Relaxed surfaces of Mg4Rh5Co2P6 (I4/mmm)

Miller indices refer to the conventional cell with roughly a = 7.8 Å, c = 7.6 Å. A slab's termination, or an adsorbate's site, needn't be the most stable one. Unless it was free, the lattice is the bulk crystal's, which may come from another functional.

A (111) slab (16 Co, 32 Mg, 48 P and 40 Rh atoms), relaxed in RPBE with the first 66 atoms held:
136
Lattice="11.0316 0 0 0.4156 19.3413 0 0 0 23.3979" pbc="T T F"
P 3.86 2.119 10.225
P 5.724 5.267 10.225
P 9.584 11.79 10.225
P 0.416 14.938 10.225
P 7.406 2.146 10.264
P 2.098 11.817 10.264
Co 1.535 2.356 10.567
Rh 9.817 2.361 10.573
Mg 2.966 4.774 10.567
Mg 8.482 4.774 10.567
Co 4.397 7.191 10.567
Rh 7.146 7.187 10.56
Mg 0.312 9.609 10.567
Rh 3.07 9.6 10.573
Mg 5.828 9.609 10.567
Rh 8.585 9.618 10.56
Rh 4.509 12.031 10.573
Co 7.258 12.027 10.567
Mg 3.174 14.444 10.567
Mg 8.689 14.444 10.567
Rh 1.838 16.858 10.56
Co 10.12 16.862 10.567
Mg 0.52 19.28 10.567
Rh 3.277 19.289 10.56
Mg 6.035 19.28 10.567
Rh 8.793 19.271 10.573
P 0.208 4.281 10.909
P 2.071 7.429 10.909
P 9.557 7.402 10.87
P 5.931 13.951 10.909
P 4.249 17.072 10.87
P 7.795 17.099 10.909
Rh 5.724 3.142 11.699
Rh 0.416 12.812 11.699
P 0.208 2.002 12.489
P 4.068 8.525 12.489
P 7.614 8.552 12.528
P 5.931 11.673 12.489
P 2.306 18.223 12.528
P 9.792 18.196 12.489
Mg 2.966 1.509 12.831
Mg 8.482 1.509 12.831
Rh 1.631 3.922 12.825
Co 9.912 3.927 12.831
Mg 0.312 6.345 12.831
Mg 5.828 6.345 12.831
Rh 8.585 6.335 12.838
Rh 3.07 6.354 12.825
Co 1.743 8.762 12.831
Rh 10.024 8.767 12.838
Mg 3.174 11.18 12.831
Mg 8.689 11.18 12.831
Co 4.604 13.598 12.831
Rh 7.354 13.593 12.825
Mg 0.52 16.015 12.831
Rh 3.277 16.006 12.838
Mg 6.035 16.015 12.831
Rh 8.793 16.025 12.825
Rh 4.716 18.437 12.838
Co 7.466 18.433 12.831
P 4.041 4.137 13.134
P 9.765 13.808 13.134
P 5.724 1.016 13.173
P 7.587 4.164 13.173
P 0.416 10.687 13.173
P 2.279 13.835 13.173
Rh 0.541 19.269 7.668
Mg 5.625 3.189 8.012
P 2.013 5.348 7.998
P 9.228 5.386 8.025
P 11.174 8.653 8.028
Mg 0.312 12.882 8.008
P 3.933 15.041 8.024
P 7.724 15.003 7.999
P 5.867 18.335 8.023
Rh 8.405 3.221 8.349
Mg 0.116 3.388 8.326
Mg 2.856 7.963 8.325
Mg 8.552 7.998 8.289
Mg 5.84 12.988 8.321
Mg 3.275 17.647 8.279
Mg 8.54 17.612 8.323
Rh 6.938 0.747 8.351
Co 4.175 0.758 8.436
Rh 2.829 3.18 8.356
Rh 4.285 5.609 8.385
Rh 1.597 10.442 8.379
Rh 3.063 12.925 8.38
Rh 8.583 12.887 8.387
Co 1.755 15.328 8.432
Rh 10.015 15.333 8.359
P 9.325 1.008 8.525
Co 7.069 5.595 8.46
Co 9.928 10.451 8.458
P 3.981 10.701 8.488
P 1.914 1.022 8.598
P 5.749 7.456 8.566
P 7.661 10.711 8.569
P 0.434 17.179 8.602
Rh 0.208 6.406 9.459
Rh 5.932 16.076 9.456
Rh 5.931 9.548 13.939
Rh 0.623 19.219 13.942
P 9.51 5.242 14.829
P 0.391 8.498 14.832
P 4.225 14.932 14.8
P 6.121 18.116 14.796
P 2.158 5.253 14.91
Co 7.243 5.503 14.94
Co 10.102 10.359 14.937
P 7.846 14.946 14.873
Co 4.384 0.626 14.966
Rh 7.156 0.621 15.038
Rh 3.076 3.029 15.018
Rh 8.588 3.067 15.011
Rh 4.542 5.512 15.019
Rh 1.855 10.345 15.013
Rh 8.766 12.733 15.049
Rh 3.31 12.774 15.042
Co 1.964 15.196 14.962
Rh 10.233 15.207 15.047
Mg 0.299 2.966 15.077
Mg 3.283 7.99 15.073
Mg 8.619 7.956 15.109
Mg 6.024 12.566 15.071
Mg 3.28 17.648 15.119
Mg 9.046 17.683 15.075
P 2.207 0.913 15.374
P 9.447 0.951 15.399
Mg 5.828 3.072 15.39
P 5.997 7.301 15.37
P 4.126 10.606 15.399
P 7.943 10.567 15.373
Mg 0.514 12.765 15.386
P 0.688 16.961 15.374
Rh 6.014 16.026 15.73

A (111) slab (16 Co, 32 Mg, 48 P and 40 Rh atoms), relaxed in RPBE with the first 75 atoms held:
136
Lattice="11.0316 0 0 0.4156 19.3413 0 0 0 23.3979" pbc="T T F"
Rh 0.541 19.269 6.418
P 2.013 5.348 6.748
P 7.724 15.003 6.749
Mg 5.625 3.189 6.762
P 9.228 5.386 6.775
P 11.174 8.653 6.778
Mg 0.312 12.882 6.758
P 3.933 15.041 6.774
P 5.867 18.335 6.773
Mg 8.552 7.998 7.039
Mg 3.275 17.647 7.029
Rh 6.938 0.747 7.101
Rh 2.829 3.18 7.106
Rh 8.405 3.221 7.099
Mg 0.116 3.388 7.076
Rh 4.285 5.609 7.135
Mg 2.856 7.963 7.075
Rh 1.597 10.442 7.129
Rh 3.063 12.925 7.13
Rh 8.583 12.887 7.137
Mg 5.84 12.988 7.071
Rh 10.015 15.333 7.109
Mg 8.54 17.612 7.073
Co 4.175 0.758 7.186
Co 7.069 5.595 7.21
Co 9.928 10.451 7.208
P 3.981 10.701 7.238
Co 1.755 15.328 7.182
P 1.914 1.022 7.348
P 9.325 1.008 7.275
P 5.749 7.456 7.316
P 7.661 10.711 7.319
P 0.434 17.179 7.352
Rh 0.208 6.406 8.209
Rh 5.932 16.076 8.206
P 3.86 2.119 8.975
P 7.406 2.146 9.014
P 5.724 5.267 8.975
P 2.098 11.817 9.014
P 9.584 11.79 8.975
P 0.416 14.938 8.975
Co 1.535 2.356 9.317
Rh 9.817 2.361 9.323
Mg 2.966 4.774 9.317
Mg 8.482 4.774 9.317
Co 4.397 7.191 9.317
Rh 7.146 7.187 9.31
Mg 0.312 9.609 9.317
Rh 3.07 9.6 9.323
Mg 5.828 9.609 9.317
Rh 8.585 9.618 9.31
Rh 4.509 12.031 9.323
Co 7.258 12.027 9.317
Mg 3.174 14.444 9.317
Mg 8.689 14.444 9.317
Rh 1.838 16.858 9.31
Co 10.12 16.862 9.317
Mg 0.52 19.28 9.317
Rh 3.277 19.289 9.31
Mg 6.035 19.28 9.317
Rh 8.793 19.271 9.323
P 9.557 7.402 9.62
P 4.249 17.072 9.62
P 0.208 4.281 9.659
P 2.071 7.429 9.659
P 5.931 13.951 9.659
P 7.795 17.099 9.659
Rh 5.724 3.142 10.449
Rh 0.416 12.812 10.449
P 0.208 2.002 11.239
P 4.068 8.525 11.239
P 5.931 11.673 11.239
P 9.792 18.196 11.239
P 7.614 8.552 11.278
P 2.306 18.223 11.278
Mg 2.933 1.503 11.548
Mg 5.813 6.387 11.54
Mg 8.649 11.177 11.546
Mg 8.533 1.47 11.601
Rh 1.625 3.938 11.584
Co 9.885 3.916 11.58
Rh 8.603 6.321 11.556
Rh 3.047 6.354 11.583
Co 1.74 8.797 11.576
Rh 10.043 8.764 11.557
Mg 3.238 11.15 11.601
Co 4.587 13.598 11.577
Rh 7.349 13.611 11.581
Mg 0.507 16.038 11.554
Rh 3.298 15.992 11.565
Rh 8.779 16.02 11.586
Rh 4.741 18.421 11.563
Co 7.456 18.44 11.583
Mg 6.039 16.008 11.671
P 5.73 1.033 11.935
P 4.029 4.148 11.944
P 7.576 4.152 11.919
Mg 0.317 6.346 11.916
P 0.425 10.702 11.914
P 2.269 13.816 11.929
P 9.757 13.808 11.949
Rh 5.934 9.547 12.687
Rh 0.626 19.217 12.691
P 9.475 5.236 13.593
P 0.379 8.531 13.595
P 4.212 14.932 13.557
P 6.115 18.125 13.554
Co 4.374 0.626 13.695
P 2.165 5.247 13.706
Co 7.23 5.51 13.665
Co 10.091 10.371 13.663
P 7.841 14.951 13.651
Co 1.957 15.2 13.692
Rh 7.151 0.624 13.798
Mg 0.288 2.957 13.825
Rh 3.063 3.02 13.783
Rh 8.576 3.063 13.77
Rh 4.541 5.531 13.781
Mg 8.633 7.949 13.839
Mg 3.282 8.005 13.822
Rh 1.851 10.357 13.771
Mg 6.013 12.571 13.824
Rh 8.752 12.729 13.812
Rh 3.303 12.776 13.8
Rh 10.231 15.218 13.813
Mg 9.041 17.689 13.828
Mg 3.298 17.635 13.855
P 2.198 0.899 14.108
P 6.003 7.315 14.103
P 7.934 10.56 14.107
P 0.692 16.971 14.11
P 9.443 0.949 14.174
Mg 5.818 3.077 14.152
P 4.125 10.61 14.177
Mg 0.507 12.771 14.153
Rh 5.995 16.034 14.494

A (111) slab with O added as an adsorbate (16 Co, 32 Mg, 1 O, 48 P and 40 Rh atoms), relaxed in RPBE with the first 75 atoms held:
137
Lattice="11.0316 0 0 0.4156 19.3413 0 0 0 23.3979" pbc="T T F"
Rh 0.541 19.269 6.418
P 2.013 5.348 6.748
P 7.724 15.003 6.749
Mg 5.625 3.189 6.762
P 9.228 5.386 6.775
P 11.174 8.653 6.778
Mg 0.312 12.882 6.758
P 3.933 15.041 6.774
P 5.867 18.335 6.773
Mg 8.552 7.998 7.039
Mg 3.275 17.647 7.029
Rh 6.938 0.747 7.101
Rh 2.829 3.18 7.106
Rh 8.405 3.221 7.099
Mg 0.116 3.388 7.076
Rh 4.285 5.609 7.135
Mg 2.856 7.963 7.075
Rh 1.597 10.442 7.129
Rh 3.063 12.925 7.13
Rh 8.583 12.887 7.137
Mg 5.84 12.988 7.071
Rh 10.015 15.333 7.109
Mg 8.54 17.612 7.073
Co 4.175 0.758 7.186
Co 7.069 5.595 7.21
Co 9.928 10.451 7.208
P 3.981 10.701 7.238
Co 1.755 15.328 7.182
P 1.914 1.022 7.348
P 9.325 1.008 7.275
P 5.749 7.456 7.316
P 7.661 10.711 7.319
P 0.434 17.179 7.352
Rh 0.208 6.406 8.209
Rh 5.932 16.076 8.206
P 3.86 2.119 8.975
P 7.406 2.146 9.014
P 5.724 5.267 8.975
P 2.098 11.817 9.014
P 9.584 11.79 8.975
P 0.416 14.938 8.975
Co 1.535 2.356 9.317
Rh 9.817 2.361 9.323
Mg 2.966 4.774 9.317
Mg 8.482 4.774 9.317
Co 4.397 7.191 9.317
Rh 7.146 7.187 9.31
Mg 0.312 9.609 9.317
Rh 3.07 9.6 9.323
Mg 5.828 9.609 9.317
Rh 8.585 9.618 9.31
Rh 4.509 12.031 9.323
Co 7.258 12.027 9.317
Mg 3.174 14.444 9.317
Mg 8.689 14.444 9.317
Rh 1.838 16.858 9.31
Co 10.12 16.862 9.317
Mg 0.52 19.28 9.317
Rh 3.277 19.289 9.31
Mg 6.035 19.28 9.317
Rh 8.793 19.271 9.323
P 9.557 7.402 9.62
P 4.249 17.072 9.62
P 0.208 4.281 9.659
P 2.071 7.429 9.659
P 5.931 13.951 9.659
P 7.795 17.099 9.659
Rh 5.724 3.142 10.449
Rh 0.416 12.812 10.449
P 0.208 2.002 11.239
P 4.068 8.525 11.239
P 5.931 11.673 11.239
P 9.792 18.196 11.239
P 7.614 8.552 11.278
P 2.306 18.223 11.278
Mg 2.934 1.506 11.548
Mg 5.817 6.391 11.542
Mg 8.627 11.197 11.513
Mg 8.531 1.456 11.595
Rh 1.627 3.936 11.582
Co 9.875 3.898 11.568
Rh 8.61 6.328 11.565
Rh 3.043 6.359 11.591
Co 1.738 8.787 11.609
Rh 10.04 8.774 11.585
Mg 3.259 11.142 11.609
Co 4.585 13.597 11.579
Rh 7.341 13.622 11.579
Mg 0.505 16.038 11.551
Rh 3.298 15.994 11.564
Rh 8.772 16.026 11.588
Rh 4.737 18.422 11.563
Co 7.453 18.441 11.581
Mg 6.032 16.014 11.667
Mg 0.31 6.34 11.821
P 5.727 1.032 11.934
P 7.574 4.145 11.904
P 4.03 4.156 11.946
P 0.439 10.759 11.862
P 2.27 13.818 11.929
P 9.75 13.819 11.957
Rh 5.935 9.558 12.673
Rh 0.625 19.211 12.693
P 9.486 5.153 13.545
P 0.283 8.727 13.586
Co 10.088 10.531 13.571
P 4.204 14.939 13.561
P 7.831 14.984 13.65
P 6.102 18.125 13.556
Co 4.37 0.63 13.698
P 2.173 5.264 13.697
Co 7.242 5.482 13.659
Co 1.954 15.21 13.69
Rh 7.139 0.611 13.801
Mg 0.283 2.95 13.825
Rh 3.059 3.029 13.784
Rh 8.56 3.024 13.753
Rh 4.559 5.532 13.784
Mg 3.373 8.037 13.825
Rh 1.855 10.364 13.786
Mg 6.008 12.591 13.83
Rh 3.297 12.781 13.802
Rh 8.728 12.773 13.826
Rh 10.227 15.236 13.818
Mg 9.029 17.687 13.834
Mg 3.29 17.644 13.854
Mg 8.801 7.834 14.034
P 2.196 0.909 14.109
Mg 5.811 3.072 14.147
P 6.062 7.31 14.096
P 7.927 10.566 14.054
P 0.691 16.983 14.102
P 9.44 0.925 14.176
P 4.136 10.634 14.194
Mg 0.514 12.816 14.164
Rh 5.984 16.047 14.505
O 10.792 7.721 14.679

A (111) slab with O added as an adsorbate (16 Co, 32 Mg, 1 O, 48 P and 40 Rh atoms), relaxed in RPBE with the first 75 atoms held:
137
Lattice="11.0316 0 0 0.4156 19.3413 0 0 0 23.3979" pbc="T T F"
Rh 0.541 19.269 6.418
P 2.013 5.348 6.748
P 7.724 15.003 6.749
Mg 5.625 3.189 6.762
P 9.228 5.386 6.775
P 11.174 8.653 6.778
Mg 0.312 12.882 6.758
P 3.933 15.041 6.774
P 5.867 18.335 6.773
Mg 8.552 7.998 7.039
Mg 3.275 17.647 7.029
Rh 6.938 0.747 7.101
Rh 2.829 3.18 7.106
Rh 8.405 3.221 7.099
Mg 0.116 3.388 7.076
Rh 4.285 5.609 7.135
Mg 2.856 7.963 7.075
Rh 1.597 10.442 7.129
Rh 3.063 12.925 7.13
Rh 8.583 12.887 7.137
Mg 5.84 12.988 7.071
Rh 10.015 15.333 7.109
Mg 8.54 17.612 7.073
Co 4.175 0.758 7.186
Co 7.069 5.595 7.21
Co 9.928 10.451 7.208
P 3.981 10.701 7.238
Co 1.755 15.328 7.182
P 1.914 1.022 7.348
P 9.325 1.008 7.275
P 5.749 7.456 7.316
P 7.661 10.711 7.319
P 0.434 17.179 7.352
Rh 0.208 6.406 8.209
Rh 5.932 16.076 8.206
P 3.86 2.119 8.975
P 7.406 2.146 9.014
P 5.724 5.267 8.975
P 2.098 11.817 9.014
P 9.584 11.79 8.975
P 0.416 14.938 8.975
Co 1.535 2.356 9.317
Rh 9.817 2.361 9.323
Mg 2.966 4.774 9.317
Mg 8.482 4.774 9.317
Co 4.397 7.191 9.317
Rh 7.146 7.187 9.31
Mg 0.312 9.609 9.317
Rh 3.07 9.6 9.323
Mg 5.828 9.609 9.317
Rh 8.585 9.618 9.31
Rh 4.509 12.031 9.323
Co 7.258 12.027 9.317
Mg 3.174 14.444 9.317
Mg 8.689 14.444 9.317
Rh 1.838 16.858 9.31
Co 10.12 16.862 9.317
Mg 0.52 19.28 9.317
Rh 3.277 19.289 9.31
Mg 6.035 19.28 9.317
Rh 8.793 19.271 9.323
P 9.557 7.402 9.62
P 4.249 17.072 9.62
P 0.208 4.281 9.659
P 2.071 7.429 9.659
P 5.931 13.951 9.659
P 7.795 17.099 9.659
Rh 5.724 3.142 10.449
Rh 0.416 12.812 10.449
P 0.208 2.002 11.239
P 4.068 8.525 11.239
P 5.931 11.673 11.239
P 9.792 18.196 11.239
P 7.614 8.552 11.278
P 2.306 18.223 11.278
Mg 2.948 1.517 11.546
Mg 8.65 11.176 11.544
Mg 8.525 1.478 11.599
Rh 1.626 3.942 11.577
Co 9.887 3.915 11.575
Rh 3.076 6.35 11.597
Rh 8.573 6.313 11.573
Mg 5.821 6.431 11.593
Co 1.738 8.792 11.574
Rh 10.038 8.756 11.562
Mg 3.239 11.147 11.601
Co 4.587 13.6 11.575
Rh 7.348 13.611 11.581
Mg 0.507 16.039 11.554
Rh 3.297 15.992 11.565
Rh 8.78 16.017 11.585
Rh 4.74 18.417 11.56
Co 7.455 18.431 11.572
Mg 6.039 16.008 11.672
P 5.731 1.027 11.94
P 4.033 4.161 11.943
P 7.583 4.155 11.914
Mg 0.321 6.346 11.872
P 0.426 10.695 11.916
P 2.268 13.815 11.928
P 9.758 13.806 11.949
Rh 5.919 9.546 12.657
Rh 0.628 19.216 12.694
P 9.474 5.243 13.568
P 0.376 8.525 13.598
P 4.212 14.93 13.556
P 6.113 18.123 13.559
Co 4.366 0.609 13.699
P 2.206 5.281 13.687
Co 7.219 5.449 13.746
Co 10.092 10.368 13.662
P 7.842 14.948 13.65
Co 1.957 15.198 13.691
Rh 7.166 0.6 13.794
Mg 0.289 2.933 13.813
Rh 3.05 3.039 13.79
Rh 8.598 3.068 13.77
Rh 4.573 5.507 13.827
Mg 3.304 8.001 13.833
Rh 1.846 10.353 13.774
Mg 6.013 12.565 13.821
Rh 8.755 12.728 13.811
Rh 3.3 12.776 13.797
Rh 10.234 15.214 13.813
Mg 9.042 17.671 13.829
Mg 8.601 7.941 13.856
Mg 3.294 17.627 13.855
P 2.206 0.901 14.093
P 7.933 10.56 14.097
Mg 0.507 12.767 14.149
P 0.692 16.97 14.11
P 9.438 0.94 14.166
P 5.977 7.463 14.158
P 4.12 10.611 14.169
Mg 5.772 2.855 14.417
Rh 5.996 16.03 14.495
O 6.094 4.698 14.994

A (111) slab with CO added as an adsorbate (1 C, 16 Co, 32 Mg, 1 O, 48 P and 40 Rh atoms), relaxed in RPBE with the first 75 atoms held:
138
Lattice="11.0316 0 0 0.4156 19.3413 0 0 0 23.3979" pbc="T T F"
Rh 0.541 19.269 6.418
P 2.013 5.348 6.748
P 7.724 15.003 6.749
Mg 5.625 3.189 6.762
P 9.228 5.386 6.775
P 11.174 8.653 6.778
Mg 0.312 12.882 6.758
P 3.933 15.041 6.774
P 5.867 18.335 6.773
Mg 8.552 7.998 7.039
Mg 3.275 17.647 7.029
Rh 6.938 0.747 7.101
Rh 2.829 3.18 7.106
Rh 8.405 3.221 7.099
Mg 0.116 3.388 7.076
Rh 4.285 5.609 7.135
Mg 2.856 7.963 7.075
Rh 1.597 10.442 7.129
Rh 3.063 12.925 7.13
Rh 8.583 12.887 7.137
Mg 5.84 12.988 7.071
Rh 10.015 15.333 7.109
Mg 8.54 17.612 7.073
Co 4.175 0.758 7.186
Co 7.069 5.595 7.21
Co 9.928 10.451 7.208
P 3.981 10.701 7.238
Co 1.755 15.328 7.182
P 1.914 1.022 7.348
P 9.325 1.008 7.275
P 5.749 7.456 7.316
P 7.661 10.711 7.319
P 0.434 17.179 7.352
Rh 0.208 6.406 8.209
Rh 5.932 16.076 8.206
P 3.86 2.119 8.975
P 7.406 2.146 9.014
P 5.724 5.267 8.975
P 2.098 11.817 9.014
P 9.584 11.79 8.975
P 0.416 14.938 8.975
Co 1.535 2.356 9.317
Rh 9.817 2.361 9.323
Mg 2.966 4.774 9.317
Mg 8.482 4.774 9.317
Co 4.397 7.191 9.317
Rh 7.146 7.187 9.31
Mg 0.312 9.609 9.317
Rh 3.07 9.6 9.323
Mg 5.828 9.609 9.317
Rh 8.585 9.618 9.31
Rh 4.509 12.031 9.323
Co 7.258 12.027 9.317
Mg 3.174 14.444 9.317
Mg 8.689 14.444 9.317
Rh 1.838 16.858 9.31
Co 10.12 16.862 9.317
Mg 0.52 19.28 9.317
Rh 3.277 19.289 9.31
Mg 6.035 19.28 9.317
Rh 8.793 19.271 9.323
P 9.557 7.402 9.62
P 4.249 17.072 9.62
P 0.208 4.281 9.659
P 2.071 7.429 9.659
P 5.931 13.951 9.659
P 7.795 17.099 9.659
Rh 5.724 3.142 10.449
Rh 0.416 12.812 10.449
P 0.208 2.002 11.239
P 4.068 8.525 11.239
P 5.931 11.673 11.239
P 9.792 18.196 11.239
P 7.614 8.552 11.278
P 2.306 18.223 11.278
Mg 5.811 6.383 11.538
Mg 8.652 11.175 11.547
Mg 2.92 1.483 11.576
Mg 8.506 1.478 11.59
Rh 1.62 3.936 11.576
Co 9.881 3.913 11.579
Rh 8.602 6.322 11.556
Rh 3.045 6.352 11.582
Co 1.741 8.795 11.576
Rh 10.043 8.764 11.556
Mg 3.237 11.152 11.6
Co 4.585 13.602 11.575
Rh 7.353 13.607 11.582
Mg 0.511 16.04 11.553
Rh 3.304 16.005 11.565
Mg 6.035 15.998 11.637
Rh 8.784 16.016 11.583
Co 7.459 18.426 11.584
Rh 4.73 18.46 11.602
P 5.726 1.018 11.938
P 4.027 4.144 11.939
P 7.581 4.152 11.914
Mg 0.315 6.342 11.912
P 0.425 10.7 11.914
P 2.272 13.821 11.927
P 9.761 13.804 11.944
Rh 5.937 9.549 12.691
Rh 0.609 19.234 12.659
P 6.167 18.044 13.505
P 9.47 5.236 13.6
P 0.388 8.523 13.593
P 4.206 14.938 13.556
P 7.864 14.942 13.643
P 2.173 5.222 13.705
Co 7.226 5.506 13.663
Co 10.095 10.361 13.666
Co 1.959 15.194 13.69
Rh 7.15 0.592 13.811
Mg 0.273 3.005 13.838
Rh 3.05 3.001 13.762
Rh 8.572 3.058 13.774
Rh 4.539 5.521 13.782
Mg 8.634 7.945 13.84
Mg 3.288 8.006 13.82
Rh 1.854 10.356 13.77
Mg 6.016 12.564 13.82
Rh 8.756 12.726 13.816
Rh 3.307 12.779 13.799
Rh 10.245 15.207 13.808
Mg 9.072 17.675 13.829
Co 4.418 0.54 13.936
Mg 3.276 17.653 13.876
P 2.083 0.935 14.124
P 9.431 0.942 14.126
Mg 5.818 3.076 14.097
P 6.002 7.312 14.099
P 7.94 10.556 14.108
Mg 0.512 12.764 14.149
P 0.697 16.971 14.108
P 4.124 10.612 14.177
Rh 6.019 15.985 14.497
C 4.71 0.754 15.653
O 4.868 0.853 16.806

A (111) slab with CO added as an adsorbate (1 C, 16 Co, 32 Mg, 1 O, 48 P and 40 Rh atoms), relaxed in RPBE with the first 75 atoms held:
138
Lattice="11.0316 0 0 0.4156 19.3413 0 0 0 23.3979" pbc="T T F"
Rh 0.541 19.269 6.418
P 2.013 5.348 6.748
P 7.724 15.003 6.749
Mg 5.625 3.189 6.762
P 9.228 5.386 6.775
P 11.174 8.653 6.778
Mg 0.312 12.882 6.758
P 3.933 15.041 6.774
P 5.867 18.335 6.773
Mg 8.552 7.998 7.039
Mg 3.275 17.647 7.029
Rh 6.938 0.747 7.101
Rh 2.829 3.18 7.106
Rh 8.405 3.221 7.099
Mg 0.116 3.388 7.076
Rh 4.285 5.609 7.135
Mg 2.856 7.963 7.075
Rh 1.597 10.442 7.129
Rh 3.063 12.925 7.13
Rh 8.583 12.887 7.137
Mg 5.84 12.988 7.071
Rh 10.015 15.333 7.109
Mg 8.54 17.612 7.073
Co 4.175 0.758 7.186
Co 7.069 5.595 7.21
Co 9.928 10.451 7.208
P 3.981 10.701 7.238
Co 1.755 15.328 7.182
P 1.914 1.022 7.348
P 9.325 1.008 7.275
P 5.749 7.456 7.316
P 7.661 10.711 7.319
P 0.434 17.179 7.352
Rh 0.208 6.406 8.209
Rh 5.932 16.076 8.206
P 3.86 2.119 8.975
P 7.406 2.146 9.014
P 5.724 5.267 8.975
P 2.098 11.817 9.014
P 9.584 11.79 8.975
P 0.416 14.938 8.975
Co 1.535 2.356 9.317
Rh 9.817 2.361 9.323
Mg 2.966 4.774 9.317
Mg 8.482 4.774 9.317
Co 4.397 7.191 9.317
Rh 7.146 7.187 9.31
Mg 0.312 9.609 9.317
Rh 3.07 9.6 9.323
Mg 5.828 9.609 9.317
Rh 8.585 9.618 9.31
Rh 4.509 12.031 9.323
Co 7.258 12.027 9.317
Mg 3.174 14.444 9.317
Mg 8.689 14.444 9.317
Rh 1.838 16.858 9.31
Co 10.12 16.862 9.317
Mg 0.52 19.28 9.317
Rh 3.277 19.289 9.31
Mg 6.035 19.28 9.317
Rh 8.793 19.271 9.323
P 9.557 7.402 9.62
P 4.249 17.072 9.62
P 0.208 4.281 9.659
P 2.071 7.429 9.659
P 5.931 13.951 9.659
P 7.795 17.099 9.659
Rh 5.724 3.142 10.449
Rh 0.416 12.812 10.449
P 0.208 2.002 11.239
P 4.068 8.525 11.239
P 5.931 11.673 11.239
P 9.792 18.196 11.239
P 7.614 8.552 11.278
P 2.306 18.223 11.278
Mg 2.931 1.504 11.549
Mg 5.81 6.383 11.536
Mg 0.499 16.013 11.546
Mg 8.535 1.471 11.601
Rh 1.624 3.938 11.584
Co 9.885 3.914 11.582
Rh 8.599 6.318 11.553
Rh 3.042 6.356 11.584
Co 1.736 8.798 11.575
Rh 10.036 8.763 11.551
Mg 3.239 11.151 11.602
Mg 8.646 11.18 11.563
Co 4.601 13.602 11.573
Rh 7.38 13.575 11.637
Rh 3.299 15.992 11.565
Mg 6.031 16.005 11.647
Rh 8.769 16.024 11.587
Rh 4.74 18.425 11.561
Co 7.457 18.445 11.581
P 5.728 1.038 11.929
P 4.025 4.149 11.945
P 7.576 4.153 11.918
Mg 0.312 6.349 11.899
P 0.42 10.712 11.91
P 2.276 13.82 11.926
P 9.744 13.799 11.953
Rh 5.932 9.543 12.665
Rh 0.623 19.219 12.689
P 6.115 18.145 13.545
P 9.477 5.236 13.594
P 0.365 8.553 13.588
Co 10.066 10.378 13.633
P 4.208 14.931 13.562
P 7.798 15.015 13.618
Co 4.374 0.634 13.694
P 2.158 5.259 13.704
Co 7.227 5.509 13.664
Co 1.955 15.209 13.693
Rh 7.149 0.638 13.793
Mg 0.286 2.961 13.829
Rh 3.055 3.027 13.787
Rh 8.576 3.068 13.771
Rh 4.536 5.532 13.782
Mg 3.284 8.015 13.82
Rh 1.836 10.367 13.768
Mg 5.999 12.533 13.842
Rh 3.293 12.784 13.796
Rh 10.206 15.227 13.819
Mg 3.284 17.647 13.846
Mg 9.041 17.71 13.826
Mg 8.665 7.906 13.865
P 2.196 0.906 14.111
Mg 5.814 3.084 14.148
P 6 7.313 14.091
P 7.921 10.465 14.062
Mg 0.504 12.782 14.105
Rh 8.701 12.816 14.104
P 0.677 16.968 14.086
P 9.444 0.955 14.177
P 4.114 10.612 14.174
Rh 5.965 16.077 14.498
C 8.945 12.818 15.967
O 9.065 12.836 17.124
